Relaxed structures: Pnma Ca2Ge(100) on F-43m AgI(100)

2 cells of Ca2Ge(100) on 4 of AgI(100), with [001] along [01-1]; the film is strained by +2.4% and −4.5% in the plane and +0.9% along its normal. The learned potential PET-MAD placed the film on the substrate, for up to three pairs of terminations. DFT then relaxed up to 6 Å on each side of the interface, with the rest of the substrate held and the rest of the film rigid, and the same atoms of each slab alone.

The interface (24 Ag, 48 Ca, 24 Ge and 24 I atoms), relaxed in r2SCAN+rVV10:
120
Lattice="0 9.2098 0 -9.2098 0 0 0 0 56" pbc="T T F"
I -0.005 2.928 7.562
I -4.61 7.533 7.562
I -4.616 2.31 7.731
I -0.011 6.915 7.731
Ag -0.034 0.338 8.235
Ag -4.639 4.943 8.235
Ag -7.055 2.163 9.216
Ag -2.179 2.174 9.212
Ag -6.784 6.778 9.212
Ag -2.45 6.768 9.216
I -2.315 4.547 10.94
I -6.898 4.552 10.938
I -6.92 9.152 10.94
I -2.293 9.157 10.938
Ag -4.605 0 12.585
Ag 0 0 12.585
Ag -4.605 4.605 12.585
Ag 0 4.605 12.585
I -4.605 2.302 14.213
I 0 2.302 14.213
I -4.605 6.907 14.213
I 0 6.907 14.213
Ag -6.907 2.302 15.841
Ag -2.302 2.302 15.841
Ag -6.907 6.907 15.841
Ag -2.302 6.907 15.841
I -6.907 0 17.469
I -2.302 0 17.469
I -6.907 4.605 17.469
I -2.302 4.605 17.469
Ag -4.605 0 19.097
Ag 0 0 19.097
Ag -4.605 4.605 19.097
Ag 0 4.605 19.097
I -4.457 6.915 20.691
I -0.114 6.915 20.692
I -9.132 2.297 20.757
I -4.651 2.297 20.758
Ag -6.89 7.108 21.984
Ag -2.286 2.238 22.296
Ag -2.286 7.15 22.524
Ag -6.891 2.292 22.563
I -2.281 4.647 23.841
I -6.887 4.873 23.855
I -6.888 9.054 24.027
I -2.282 0.132 24.189
Ag -6.884 2.452 25.398
Ca -0.194 4.35 26.226
Ca -4.365 4.35 26.227
Ca -4.534 0.472 26.597
Ca -0.022 0.471 26.596
Ag -2.279 7.293 26.801
Ge -2.277 2.432 27.735
Ge -6.882 2.374 27.846
Ge -9.198 6.98 27.953
Ge -4.569 6.98 27.953
Ca -6.883 5.358 28.538
Ca -2.278 5.236 28.886
Ca -6.883 8.904 29.461
Ca -2.277 8.997 29.528
Ca -9.179 2.866 29.881
Ca -4.584 2.865 29.881
Ca -9.182 6.616 31
Ca -4.587 6.615 31
Ge -6.883 4.853 31.603
Ge -9.182 0.297 31.73
Ge -4.577 0.297 31.73
Ge -2.277 4.909 31.814
Ca -6.879 1.996 32.446
Ca -2.274 1.996 32.446
Ca -6.895 7.575 33.468
Ca -2.29 7.575 33.468
Ca -9.176 4.289 33.783
Ca -4.571 4.289 33.783
Ca -9.193 0.66 34.803
Ca -4.588 0.66 34.803
Ge -6.886 2.349 35.518
Ge -2.281 2.349 35.518
Ge -9.19 6.956 35.577
Ge -4.585 6.956 35.577
Ca -6.89 5.261 36.288
Ca -2.285 5.261 36.288
Ca -6.873 8.891 37.309
Ca -2.268 8.891 37.309
Ca -9.194 2.971 37.625
Ca -4.59 2.971 37.625
Ca -9.181 6.597 38.646
Ca -4.576 6.597 38.646
Ge -9.182 0.297 39.417
Ge -4.577 0.297 39.417
Ge -6.879 4.907 39.364
Ge -2.274 4.907 39.364
Ca -6.879 1.996 40.133
Ca -2.274 1.996 40.133
Ca -6.895 7.575 41.154
Ca -2.29 7.575 41.154
Ca -9.176 4.289 41.47
Ca -4.571 4.289 41.47
Ca -9.193 0.66 42.49
Ca -4.588 0.66 42.49
Ge -6.886 2.349 43.205
Ge -2.281 2.349 43.205
Ge -9.19 6.956 43.264
Ge -4.585 6.956 43.264
Ca -6.883 5.242 43.929
Ca -2.278 5.242 43.929
Ca -6.887 8.877 45.004
Ca -2.282 8.877 45.004
Ca -9.188 2.944 45.385
Ca -4.583 2.944 45.385
Ca -9.187 6.425 46.251
Ca -4.582 6.425 46.251
Ge -6.883 4.814 46.935
Ge -2.279 4.814 46.935
Ge -9.188 0.152 47.369
Ge -4.583 0.152 47.369
Ca -6.883 2.095 48.051
Ca -2.279 2.095 48.051
Ca -6.887 7.611 48.494
Ca -2.282 7.611 48.494

The strained slab of Pnma Ca2Ge(100) alone (48 Ca and 24 Ge atoms), relaxed in r2SCAN+rVV10:
72
Lattice="0 9.2098 0 -9.2098 0 0 0 0 35.84" pbc="T T F"
Ca -9.181 4.226 6.892
Ca -4.576 4.226 6.892
Ca -9.181 0.532 7.295
Ca -4.576 0.532 7.295
Ge -6.878 2.489 8.042
Ge -2.273 2.489 8.042
Ge -9.181 7.043 8.46
Ge -4.576 7.043 8.46
Ca -6.878 5.441 9.103
Ca -2.273 5.441 9.103
Ca -6.877 8.934 9.959
Ca -2.272 8.934 9.959
Ca -9.178 2.974 10.379
Ca -4.573 2.974 10.379
Ca -9.182 6.63 11.435
Ca -4.577 6.63 11.435
Ge -6.877 4.878 12.141
Ge -2.272 4.878 12.141
Ge -9.176 0.315 12.172
Ge -4.571 0.315 12.172
Ca -6.873 2.014 12.888
Ca -2.268 2.014 12.888
Ca -6.889 7.593 13.91
Ca -2.284 7.593 13.91
Ca -9.17 4.307 14.225
Ca -4.565 4.307 14.225
Ca -9.188 0.678 15.245
Ca -4.583 0.678 15.245
Ge -6.88 2.367 15.96
Ge -2.275 2.367 15.96
Ge -9.184 6.974 16.019
Ge -4.579 6.974 16.019
Ca -6.884 5.278 16.73
Ca -2.279 5.278 16.73
Ca -6.868 8.909 17.751
Ca -2.263 8.909 17.751
Ca -9.189 2.989 18.067
Ca -4.584 2.989 18.067
Ca -9.175 6.615 19.088
Ca -4.57 6.615 19.088
Ge -6.873 4.925 19.807
Ge -2.268 4.925 19.807
Ge -9.176 0.315 19.86
Ge -4.571 0.315 19.86
Ca -6.873 2.014 20.575
Ca -2.268 2.014 20.575
Ca -6.889 7.593 21.597
Ca -2.284 7.593 21.597
Ca -9.17 4.307 21.912
Ca -4.565 4.307 21.912
Ca -9.188 0.678 22.932
Ca -4.583 0.678 22.932
Ge -6.88 2.367 23.647
Ge -2.275 2.367 23.647
Ge -9.184 6.974 23.706
Ge -4.579 6.974 23.706
Ca -6.877 5.259 24.371
Ca -2.272 5.259 24.371
Ca -6.881 8.895 25.446
Ca -2.276 8.895 25.446
Ca -9.182 2.962 25.828
Ca -4.577 2.962 25.828
Ca -9.181 6.443 26.693
Ca -4.576 6.443 26.693
Ge -6.878 4.832 27.377
Ge -2.273 4.832 27.377
Ge -9.182 0.169 27.812
Ge -4.577 0.169 27.812
Ca -6.878 2.113 28.494
Ca -2.273 2.113 28.494
Ca -6.881 7.629 28.936
Ca -2.276 7.629 28.936

The interface (24 Ag, 48 Ca, 24 Ge and 24 I atoms), relaxed in r2SCAN+rVV10:
120
Lattice="0 9.2098 0 -9.2098 0 0 0 0 56" pbc="T T F"
I -4.606 2.317 6.973
I -0.002 6.922 6.973
Ag -6.093 2.304 9.222
Ag -3.118 2.318 9.223
Ag -7.723 6.923 9.223
Ag -1.488 6.909 9.222
I -6.908 0.013 10.639
I -2.306 0.01 10.623
I -6.911 4.615 10.623
I -2.303 4.618 10.639
Ag -0.009 0.016 12.305
Ag -9.203 4.588 12.307
Ag -4.614 4.621 12.305
Ag -4.598 9.193 12.307
I -4.605 2.302 13.93
I 0 2.302 13.93
I -4.605 6.907 13.93
I 0 6.907 13.93
Ag -6.907 2.302 15.558
Ag -2.302 2.302 15.558
Ag -6.907 6.907 15.558
Ag -2.302 6.907 15.558
I -6.907 0 17.186
I -2.302 0 17.186
I -6.907 4.605 17.186
I -2.302 4.605 17.186
Ag -4.605 0 18.814
Ag 0 0 18.814
Ag -4.605 4.605 18.814
Ag 0 4.605 18.814
I -4.605 2.302 20.442
I 0 2.302 20.442
I -4.605 6.907 20.442
I 0 6.907 20.442
Ag -6.917 2.308 22.094
Ag -6.952 6.721 22.077
Ag -2.371 6.822 22.09
Ag -2.346 2.267 22.19
I -7.084 9.12 23.545
I -1.712 9.102 23.629
I -1.903 4.614 23.737
Ag -4.486 1.297 23.769
I -6.683 4.546 23.765
Ag -9.007 6.776 24.836
Ag -4.482 3.176 25.648
I -4.451 7.18 25.751
I -8.979 2.378 26.282
Ca -6.267 0.7 26.481
Ca -2.572 0.899 26.513
Ca -6.959 5.215 26.827
Ca -1.958 5.266 26.8
Ag -9.072 8.136 27.179
Ge -4.443 3.459 28.167
Ge -6.872 8.196 28.73
Ge -2.056 8.231 28.698
Ge -9.063 3.721 28.769
Ca -4.458 6.524 28.9
Ca -9.073 6.458 29.452
Ca -4.469 0.805 29.93
Ca -9.048 0.854 29.987
Ca -6.577 3.898 30.433
Ca -2.345 3.877 30.423
Ca -6.737 7.582 31.582
Ca -2.204 7.589 31.569
Ge -4.462 5.781 32.133
Ge -6.763 1.245 32.283
Ge -2.158 1.245 32.283
Ge -9.074 5.831 32.339
Ca -9.065 2.944 32.999
Ca -4.46 2.944 32.999
Ca -9.081 8.524 34.021
Ca -4.476 8.524 34.021
Ca -6.757 5.237 34.336
Ca -2.152 5.237 34.336
Ca -6.775 1.608 35.356
Ca -2.17 1.608 35.356
Ge -9.072 3.298 36.071
Ge -4.467 3.298 36.071
Ge -6.771 7.904 36.13
Ge -2.166 7.904 36.13
Ca -9.076 6.209 36.841
Ca -4.471 6.209 36.841
Ca -9.059 0.63 37.862
Ca -4.455 0.63 37.862
Ca -6.776 3.92 38.178
Ca -2.171 3.92 38.178
Ca -6.762 7.546 39.199
Ca -2.157 7.546 39.199
Ge -9.065 5.856 39.918
Ge -4.46 5.856 39.918
Ge -6.763 1.245 39.97
Ge -2.158 1.245 39.97
Ca -9.065 2.944 40.686
Ca -4.46 2.944 40.686
Ca -9.081 8.524 41.708
Ca -4.476 8.524 41.708
Ca -6.757 5.237 42.023
Ca -2.152 5.237 42.023
Ca -6.775 1.608 43.043
Ca -2.17 1.608 43.043
Ge -9.072 3.298 43.758
Ge -4.467 3.298 43.758
Ge -6.771 7.904 43.817
Ge -2.166 7.904 43.817
Ca -9.069 6.19 44.482
Ca -4.464 6.19 44.482
Ca -9.073 0.616 45.557
Ca -4.468 0.616 45.557
Ca -6.769 3.892 45.939
Ca -2.164 3.892 45.939
Ca -6.768 7.373 46.804
Ca -2.163 7.373 46.804
Ge -9.069 5.762 47.488
Ge -4.465 5.762 47.488
Ge -6.769 1.1 47.922
Ge -2.164 1.1 47.922
Ca -9.069 3.044 48.605
Ca -4.464 3.044 48.605
Ca -9.073 8.559 49.047
Ca -4.468 8.559 49.047
